Relaxed crystal structures

SnMoO4 (I41md), relaxed in r2SCAN:
{"group": "I4_1md", "cell": {"a": 6.639, "c": 6.411}, "sites": [["Sn", "4a", 0, 0, 0], ["Mo", "4a", 0, 0, 0.5002], ["O", "8b", 0, 0.1931, 0.2509], ["O", "8b", 0, 0.1977, 0.7454]]}

CuAsO4 (C2/c), relaxed in PBEsol:
{"group": "C2/c", "cell": {"a": 7.722, "b": 6.027, "c": 7.057, "beta": 97.11}, "sites": [["Cu", "4c", 0.25, 0.25, 0], ["As", "4e", 0, 0.0585, 0.25], ["O", "8f", 0.0272, 0.2241, 0.0571], ["O", "8f", 0.1977, 0.0736, 0.7918]]}

NpTaO4 (P2/c), relaxed in r2SCAN:
{"group": "P2/c", "cell": {"a": 5.261, "b": 5.62, "c": 5.451, "beta": 97.32}, "sites": [["Np", "2e", 0, 0.2283, 0.25], ["Ta", "2f", 0.5, 0.6806, 0.25], ["O", "4g", 0.2559, 0.095, 0.6146], ["O", "4g", 0.2778, 0.4352, 0.9971]]}

NpTaO4 (C2/c), relaxed in r2SCAN:
{"group": "I2/a", "cell": {"a": 5.571, "b": 11.298, "c": 5.112, "beta": 96.26}, "sites": [["Np", "4e", 0.25, 0.1146, 0], ["Ta", "4e", 0.25, 0.6548, 0], ["O", "8f", 0.0197, 0.7184, 0.2249], ["O", "8f", 0.8983, 0.4562, 0.2387]]}

CoTeO4 (P21/c), relaxed in r2SCAN+U:
{"group": "P2_1/c", "cell": {"a": 5.584, "b": 4.679, "c": 5.568, "beta": 112.35}, "sites": [["Co", "2a", 0, 0, 0], ["Te", "2d", 0.5, 0, 0.5], ["O", "4e", 0.1768, 0.1794, 0.3658], ["O", "4e", 0.3547, 0.7219, 0.6756]]}
